Relaxed structures: amorphous Ge26S74

A learned potential made each cell by melting and quenching, and set its density. DFT then relaxed only the atoms.

A cell of the glass (Ge21S60), relaxed in r2SCAN-D3:
81
Lattice="13.6207 0 0 0 13.6207 0 0 0 13.6207" pbc="T T T"
S 12.441 6.726 0.108
Ge 10.418 7.649 0.123
S 10.839 3.355 0.311
S 8.769 6.318 0.759
Ge 1.687 0.956 0.907
Ge 12.971 8.751 0.904
S 12.117 0.219 1.195
S 0.791 2.973 1.326
S 10.886 9.368 1.464
Ge 12.294 2.389 1.708
S 3.729 0.619 1.755
Ge 9.725 4.598 1.794
S 0.304 13.115 1.87
S 2.306 9.936 2.11
S 7.031 13.214 2.141
S 0.979 8.384 2.421
S 7.946 3.436 2.476
S 7.158 9.261 2.564
S 8.802 12.518 2.931
S 5.324 6.195 3.129
S 11.192 4.94 3.459
S 11.577 2.942 3.778
Ge 6.978 4.873 3.879
Ge 8.184 10.635 3.982
Ge 6.546 7.78 4.102
S 3.415 2.56 4.363
S 10.124 9.625 4.616
S 8.253 6.475 4.754
S 2.576 12.97 4.789
S 3.931 0.749 5.379
S 6.266 3.463 5.496
S 2.982 3.994 5.637
S 13.427 11.139 5.662
S 6.884 11.184 5.696
Ge 5.836 9.224 5.995
S 3.632 9.626 6.101
S 10.53 13.469 6.083
S 0.252 1.212 6.469
S 4.964 4.588 6.492
Ge 1.134 12.744 6.506
S 10.198 9.819 6.66
Ge 11.544 11.59 6.775
S 6.667 8.134 7.746
S 8.096 2.055 8.125
Ge 11.094 0.477 8.15
S 12.907 1.832 8.163
S 1.147 5.123 8.219
Ge 3.423 10.427 8.176
S 2.059 12.187 8.458
S 3.074 2.311 8.761
S 7.77 3.917 8.909
S 11.881 12.131 8.901
S 5.269 11.358 8.991
S 9.33 1.016 9.435
S 2.778 8.678 9.406
Ge 6.61 9.632 9.384
S 13.392 5.939 9.562
Ge 2.587 4.262 9.73
S 8.51 10.756 9.671
S 4.715 1.707 9.847
S 4.521 5.335 10.056
Ge 5.902 3.597 10.188
S 13.206 4.395 10.872
S 6.063 8.366 11.132
Ge 3.929 8.948 11.296
S 1.487 4.391 11.682
S 9.91 8.33 11.668
Ge 9.077 10.381 11.793
S 3.57 10.956 12.231
S 5.898 13.573 12.224
S 6.699 3.43 12.286
S 2.316 0.815 12.382
S 10.563 11.919 12.453
S 9.312 13.539 12.69
S 2.977 7.679 12.855
S 0.141 10.112 12.982
Ge 4.348 1.136 13.277
S 4.958 3.322 13.346
S 7.436 10.534 13.28
Ge 2.271 9.7 13.504
Ge 7.426 12.717 13.611

A cell of the glass (Ge21S59), relaxed in r2SCAN-D3:
80
Lattice="13.5633 0 0 0 13.5633 0 0 0 13.5633" pbc="T T T"
S 0.023 5.325 0.112
S 4.801 0.541 0.151
S 2.639 3.317 0.269
S 12.868 0.504 0.401
S 9.437 2.146 1.187
Ge 10.523 7.537 1.664
S 2.886 8.046 1.732
Ge 2.928 10.362 1.783
S 4.775 11.273 1.974
S 2.067 0.722 2.29
S 11.03 5.482 2.297
S 12.006 9.052 2.315
Ge 13.441 0.991 2.61
S 8.531 8.077 2.618
S 5.174 2.904 2.911
S 12.85 3.071 3.084
S 1.158 10.951 3.129
S 6.977 2.124 3.518
S 7.903 6.303 3.459
S 6.743 0.091 3.743
Ge 2.408 7.362 3.742
S 3.75 5.58 3.928
S 0.381 6.511 4.146
S 2.686 0.511 4.231
Ge 9.94 5.731 4.211
S 12.602 13.179 4.16
Ge 12.509 8.195 4.334
Ge 3.84 2.397 4.631
S 10.879 0.623 4.69
S 2.546 4.19 4.941
Ge 11.665 2.703 4.954
Ge 1.515 10.285 5.191
S 9.752 3.793 5.288
S 3.053 8.714 5.396
S 10.786 7.331 5.483
S 13.009 9.754 5.838
Ge 6.308 0.232 5.941
S 4.897 1.861 6.513
S 13.24 2.975 6.518
S 7.622 10.939 6.572
S 2.348 11.846 6.616
S 5.738 11.778 6.736
S 8.122 0.89 7.109
S 5.359 5.816 7.279
S 0.769 12.658 7.627
S 10.87 12.098 7.681
Ge 8.685 12.441 7.84
S 3.762 4.765 8.101
S 0.246 6.212 8.168
S 12.15 2.886 8.272
S 6.919 5.022 8.315
S 1.511 9.347 8.732
S 11.298 8.616 8.879
Ge 13.395 8.062 9.367
Ge 12.993 4.612 9.465
Ge 11.083 10.752 9.451
Ge 0.962 11.381 9.48
S 8.194 12.406 10.021
S 6.487 5.711 10.226
Ge 4.422 4.815 10.256
S 9.098 10.61 10.481
S 0.945 3.423 10.609
S 4.415 2.604 10.65
S 11.282 5.261 10.711
S 12.702 11.523 10.767
S 2.642 12.141 10.766
S 8.873 2.589 11.25
S 10.526 1.368 11.379
S 0.219 7.944 11.539
S 3.259 6.12 11.657
S 2.87 10.486 11.96
Ge 1.696 4.661 12.311
Ge 12.291 6.5 12.269
S 6.649 0.177 12.882
Ge 4.497 2.588 12.858
S 10.423 7.479 13.008
Ge 7.742 2.115 13.142
Ge 11.065 1.549 13.486
S 6.357 3.768 13.504
S 1.553 10.673 13.525

A cell of the glass (Ge21S60), relaxed in r2SCAN-D3:
81
Lattice="13.6207 0 0 0 13.6207 0 0 0 13.6207" pbc="T T T"
Ge 5.093 13 0.13
Ge 8.264 11.403 0.225
S 1.003 12.743 0.237
S 10.403 4.586 0.761
S 4.17 1.304 0.912
Ge 13.349 0.754 1.03
S 0.997 7.271 0.997
Ge 3.123 6.695 1.399
S 4.762 11.198 1.427
S 7.032 5.866 1.649
S 9.94 8.113 1.575
S 11.49 13.363 1.744
Ge 9.229 6.028 1.971
S 3.366 4.627 2.213
S 8.363 11.259 2.45
S 0.298 1.646 3.019
Ge 8.912 9.216 3.217
S 1.954 11.733 3.247
S 3.586 7.827 3.281
Ge 4.142 12.103 3.369
Ge 12.227 0.38 3.746
S 4.945 0.606 3.667
Ge 7.133 6.306 3.837
Ge 3.725 5.758 4.098
S 9.221 5.569 4.161
S 7.01 8.505 4.15
S 10.397 1.183 4.76
S 10.512 9.419 4.805
S 6.529 0.227 4.91
S 5.642 5.28 5.129
S 4.868 10.928 5.123
S 12.725 12.37 5.173
Ge 1.276 11.949 5.337
S 2.088 5.071 5.423
S 9.693 10.491 6.35
S 2.408 13.534 6.375
S 0.977 10.063 6.498
S 12.573 3.014 6.7
Ge 4.301 12.377 6.703
S 5.833 0.382 6.855
Ge 11.063 1.355 6.887
S 8.326 6.154 7.148
S 3.805 7.925 7.216
Ge 2.416 6.185 7.309
S 10.192 6.955 7.618
S 0.369 6.742 8.02
Ge 2.6 9.663 7.98
Ge 9.374 9.001 8.056
S 11.764 13.239 8.105
S 9.308 1.903 8.163
S 0.318 2.778 8.192
S 7.141 8.877 8.384
S 4.12 11.19 8.553
S 7.433 5.59 8.83
S 3.133 4.797 8.897
Ge 10.117 0.265 9.458
S 8.394 12.497 9.778
S 13.168 3.568 9.936
S 7.061 7.504 9.856
Ge 1.153 7.316 10.024
S 1.67 9.475 10
S 10.467 9.49 9.973
S 0.965 0.319 10.436
S 3.087 6.224 10.374
Ge 9.148 10.853 11.117
Ge 12.965 1.697 11.186
S 10.887 0.919 11.435
S 6.33 4.654 11.614
S 13.192 7.086 11.631
S 4.007 12.492 11.856
Ge 2.196 0.122 12.276
S 8.013 3.64 12.301
S 7.393 10.024 12.289
S 9.625 4.92 12.51
S 4.723 4.893 12.827
S 3.141 2.041 12.903
S 10.291 11.502 12.915
S 0.407 5.97 13.116
S 4.427 6.938 13.217
S 13.205 2.497 13.269
S 7.277 13.416 13.601

A cell of the glass (Ge21S60), relaxed in r2SCAN-D3:
81
Lattice="13.6207 0 0 0 13.6207 0 0 0 13.6207" pbc="T T T"
Ge 9.941 9.547 0.198
S 0.778 9.063 0.293
S 8.15 10.938 0.455
Ge 7.661 6.81 0.648
S 7.716 4.559 0.926
S 12.261 6.178 1.1
S 4.915 10.046 1.107
S 0.799 2.439 1.269
S 2.206 5.911 1.333
Ge 0.517 7.305 1.633
Ge 6.873 9.905 2.014
S 10.905 9.429 2.212
Ge 0.407 10.192 2.189
S 11.989 11.166 2.258
S 1.894 11.872 2.362
Ge 1.442 4.208 2.549
S 7.61 7.889 2.599
Ge 8.453 3.802 2.906
S 10.657 3.382 2.988
Ge 11.779 5.317 3.078
S 7.823 1.642 3.358
S 4.706 0.502 3.628
S 0.47 8.425 3.57
S 1.042 13.236 3.65
S 3.205 3.497 3.716
S 6.984 11.049 3.983
S 8.863 11.761 4.149
S 0.023 4.826 4.172
S 10.728 6.886 4.218
S 7.659 5.075 4.548
S 6.132 1.736 4.561
S 3.581 5.302 4.698
S 4.393 12.546 4.909
S 9.852 10.192 5.197
Ge 9.522 5.691 5.648
S 11.633 10.835 5.555
Ge 2.23 12.877 5.557
Ge 5.257 4.695 6.138
S 1.333 10.966 6.34
S 6.974 7.711 6.41
S 10.686 3.951 6.475
S 1.931 1.203 6.611
S 12.739 7.633 7.121
S 8.795 7.144 7.2
S 1.19 4.629 7.345
S 5.445 6.69 7.323
S 4.531 3.191 7.75
Ge 13.056 5.694 8.227
S 11.111 4.568 8.384
S 3.953 11.63 8.424
Ge 1.738 11.158 8.541
Ge 2.252 0.772 8.79
S 11.722 10.979 8.779
Ge 12.671 8.96 8.905
S 8.361 1.065 9.391
S 4.188 13.416 9.421
Ge 1.815 4.475 9.475
S 7.257 4.949 9.483
S 0.738 12.896 9.454
S 1.185 9.264 9.597
Ge 5.168 4.102 9.669
S 3.587 5.57 10.25
S 1.769 2.376 10.261
S 11.118 8.103 10.302
S 0.115 5.681 10.361
S 8.613 11.284 10.487
Ge 10.618 10.273 10.58
Ge 9.189 13.421 11.031
S 11.536 2.137 11.126
Ge 7.483 2.195 11.11
S 5.273 2.442 11.152
S 8.216 4.313 11.195
S 11.403 0.076 11.367
S 6.268 8.528 11.723
S 11.393 10.734 12.62
S 8.075 0.781 12.726
Ge 5.918 10.635 12.657
S 11.766 3.098 12.906
S 5.817 7.005 13.014
S 9.429 7.53 13.045
S 0.228 3.296 13.121

A cell of the glass (Ge21S60), relaxed in r2SCAN-D3:
81
Lattice="13.6207 0 0 0 13.6207 0 0 0 13.6207" pbc="T T T"
S 9.456 0.201 0.186
S 10.764 7.737 0.204
Ge 8.686 8.494 0.154
S 3.808 12.842 0.263
S 6.298 1.811 0.735
S 11.314 0.397 1.06
S 2.347 4.11 1.087
S 4.564 9.426 1.136
Ge 11.472 2.644 1.211
Ge 6.09 7.728 1.191
S 9.423 3.501 1.328
Ge 8.339 1.549 1.556
Ge 2.977 6.211 1.578
Ge 5.357 0.036 1.738
S 0.775 0.572 1.666
S 5.161 5.873 1.952
S 6.818 12.022 2.091
S 7.923 8.455 2.248
S 0.617 8.317 2.717
S 2.627 3.354 2.997
S 12.503 3.462 3.026
Ge 0.706 2.22 3.177
S 1.838 6.831 3.443
Ge 0.855 12.935 3.518
S 2.584 11.552 3.622
S 8.547 1.116 3.739
S 12.861 11.407 3.744
S 4.663 0.815 3.778
S 4.745 9.212 3.934
Ge 0.993 10.046 4.09
Ge 7.406 12.851 4.08
S 0.804 0.973 5.018
S 5.612 7.793 4.981
S 5.437 13.069 5.122
S 11.365 8.912 5.228
S 10.603 7.044 5.283
S 8.634 11.443 5.34
S 7.365 4.127 5.668
S 1.348 9.426 6.196
S 3.91 5.272 6.309
S 7.208 10.618 6.55
S 4.364 7.244 6.562
S 9.01 7.295 6.641
Ge 12.895 8.984 6.914
S 8.324 0.901 7.072
Ge 5.743 4.304 7.183
Ge 8.511 5.217 7.241
S 12.772 6.976 7.846
S 4.913 2.395 7.936
S 10.333 4.103 7.885
S 12.097 10.615 8.207
Ge 9.559 2.099 8.505
Ge 6.707 1.234 8.57
S 11.38 0.839 8.746
S 6.849 5.516 8.697
Ge 7.209 11.462 8.67
S 5.66 12.997 9.147
S 0.633 2.845 9.176
S 2.105 5.743 9.614
S 9.169 11.82 9.645
Ge 0.395 7.235 9.675
S 6.57 9.656 9.84
S 1.469 9.189 9.853
Ge 13.404 10.66 10.011
S 8.022 2.175 10.126
Ge 12.628 1.796 10.326
S 9.75 8.135 10.316
S 0.924 12.609 10.267
S 1.514 4.096 10.63
Ge 8.578 9.98 10.763
S 12.838 6.66 11.46
S 13.465 0.114 11.608
S 11.392 3.177 11.569
Ge 11.42 8.332 11.772
S 12.228 10.415 11.893
S 7.046 7.292 12.837
S 4.907 11.602 12.801
S 8.629 10.544 12.907
S 3.532 9.015 13.03
S 12.62 3.62 13.169
S 2.312 7.28 13.393

A cell of the glass (Ge21S60), relaxed in r2SCAN-D3:
81
Lattice="13.6207 0 0 0 13.6207 0 0 0 13.6207" pbc="T T T"
S 8.844 5.983 0.019
Ge 7.994 3.842 0.256
Ge 4.399 0.892 0.578
S 5.601 8.695 0.616
Ge 5.824 11.937 0.64
Ge 0.474 4.808 0.792
S 9.3 8.799 0.894
S 9.778 2.685 1.169
S 6.43 0.372 1.326
S 6.236 3.735 1.349
Ge 11.358 4.167 1.304
S 9.996 10.435 1.877
S 0.866 6.661 2.04
S 5.752 10.163 2.049
S 13.234 3.248 2.135
S 3.047 1.742 2.158
S 10.826 5.918 2.665
S 2.342 11.443 3.45
Ge 12.813 6.43 3.47
S 9.019 10.645 3.687
S 12.033 0.366 3.923
Ge 3.69 0.717 4.033
S 4.201 12.171 3.958
S 12.546 8.513 4.328
S 5.648 7.816 4.478
S 8.962 8.685 4.455
S 10.378 3.255 4.821
S 12.601 12.202 4.769
S 5.602 1.555 4.864
Ge 1.197 12.356 5.144
S 13.53 5.226 5.21
S 1.947 0.823 5.428
Ge 11.275 1.444 5.731
Ge 10.901 8.223 5.748
S 4.208 7.19 5.789
Ge 7.01 8.905 5.884
Ge 11.575 4.673 6.055
S 6.674 4.505 6.326
S 7.142 11.117 6.268
Ge 5.089 2.929 6.506
S 10.148 6.317 6.531
S 3.04 3.832 6.604
S 9.672 0.325 6.855
S 1.048 11.101 6.994
S 12.935 2.058 7.122
S 2.775 9.962 7.052
Ge 5.554 6.161 7.272
S 10.985 9.75 7.359
S 7.099 7.755 7.761
S 11.944 3.644 8.002
S 6.842 11.336 8.294
S 10.704 13.037 8.385
S 12.461 8.853 8.486
S 5.131 2.181 8.631
S 4.942 12.026 8.575
Ge 3.586 3.78 8.785
S 3.703 10.387 8.821
S 4.427 5.843 9.182
S 1.778 3.315 10.002
S 10.237 0.361 10.143
S 10.417 6.499 10.25
S 13.604 12.165 10.311
Ge 11.335 8.487 10.442
S 11.716 1.676 10.743
S 7.345 4.632 10.711
S 10.218 10.384 10.774
S 7.428 8.265 11.173
Ge 8.532 6.359 11.505
Ge 12.221 10.98 11.623
Ge 13.071 0.188 11.725
S 8.326 3.14 11.725
S 12.928 8.883 11.982
Ge 2.354 2.744 12.105
S 4.449 2.059 12.259
S 7.33 11.399 12.698
S 0.959 1.236 12.998
S 12.323 5.05 13.091
Ge 7.482 9.24 13.175
S 12.025 12.504 13.233
S 2.446 4.524 13.476
S 3.766 12.44 13.585
